Relaxed surfaces of MgZnS2 (Pna21)

Miller indices refer to the conventional cell with roughly a = 6.8 Å, b = 7.8 Å, c = 6.3 Å. A slab's termination, or an adsorbate's site, needn't be the most stable one. Unless it was free, the lattice is the bulk crystal's, which may come from another functional.

A (320) slab (24 Mg, 48 S and 24 Zn atoms), relaxed in r2SCAN+rVV10 with the first 48 atoms held:
96
Lattice="6.343 0 0 0 27.0598 0 0 0 26.1818" pbc="T T F"
S 5.609 7.238 11.124
Mg 3.163 7.31 11.113
Mg 3.163 14.055 11.125
S 5.609 14.101 11.068
Zn 0.006 16.317 11.126
S 2.341 16.347 11.06
S 2.341 23.021 11.113
Zn 0.006 23.092 11.12
S 5.512 0.533 11.221
Zn 3.177 0.563 11.156
S 2.438 2.78 11.213
Mg 6.335 2.825 11.156
S 2.438 9.642 11.157
Mg 6.335 9.57 11.168
Zn 3.177 20.848 11.162
S 5.512 20.919 11.168
S 5.609 24.243 13.018
S 2.341 26.49 13.011
Zn 3.177 3.931 13.112
S 5.512 4.002 13.119
S 2.341 6.104 13.063
Zn 0.006 6.175 13.07
Zn 3.177 10.706 13.106
Mg 6.335 12.968 13.107
S 5.609 17.381 13.074
Mg 3.163 17.453 13.063
Mg 6.335 19.713 13.118
S 2.438 19.785 13.107
Mg 3.163 24.198 13.075
Zn 0.006 26.46 13.076
S 5.512 10.676 13.171
S 2.438 12.922 13.164
Mg 3.163 0.536 15.014
S 5.609 0.464 15.025
Mg 3.163 7.281 15.025
S 5.609 7.326 14.968
Zn 0.006 9.543 15.026
S 2.341 9.573 14.961
S 2.341 16.246 15.013
Zn 0.006 16.318 15.02
Mg 6.335 2.796 15.069
S 2.438 2.868 15.058
Zn 3.177 14.073 15.062
S 5.512 14.145 15.069
Zn 3.177 20.849 15.056
S 5.512 20.819 15.121
S 2.438 23.065 15.114
Mg 6.335 23.111 15.057
S 5.716 13.91 7.135
S 2.523 16.499 7.145
S 5.692 20.781 7.102
S 2.396 23.222 7.1
Mg 3.445 14.35 7.548
Mg 0.264 16.028 7.647
Mg 3.403 21.145 7.578
Zn 0.309 22.717 7.667
S 5.696 3.856 9.065
S 2.393 6.294 9.062
S 5.601 10.66 9.135
S 2.348 12.881 9.138
Zn 6.282 12.85 9.113
Zn 3.16 17.447 9.142
Mg 3.117 24.341 9.122
S 2.535 26.682 9.143
Mg 6.336 19.729 9.172
S 5.601 24.153 9.155
S 5.514 17.436 9.266
S 2.45 19.688 9.264
Mg 3.396 4.202 9.497
Mg 0.261 26.311 9.53
Zn 0.291 5.813 9.621
Zn 3.486 10.98 9.642
Zn 0.315 19.458 16.524
Zn 0.269 26.093 16.528
Zn 3.515 4.176 16.583
Zn 3.436 24.57 16.551
S 5.609 17.475 16.936
Mg 6.288 6.062 17.045
S 5.605 10.595 16.97
Mg 3.143 10.68 17.019
S 2.431 13.022 17.007
Mg 3.121 17.546 17.004
S 2.424 19.849 17
S 2.404 26.492 17.037
S 5.596 3.768 17.142
S 2.437 6.132 17.068
Mg 6.31 12.937 17.075
S 5.573 24.199 17.081
Zn 3.461 7.642 18.501
Zn 0.259 9.145 18.454
Zn 3.458 14.458 18.496
Mg 0.252 16.033 18.638
S 5.583 7.254 19.037
S 2.389 9.535 19.005
S 5.549 13.972 19.102
S 2.537 16.411 19.061
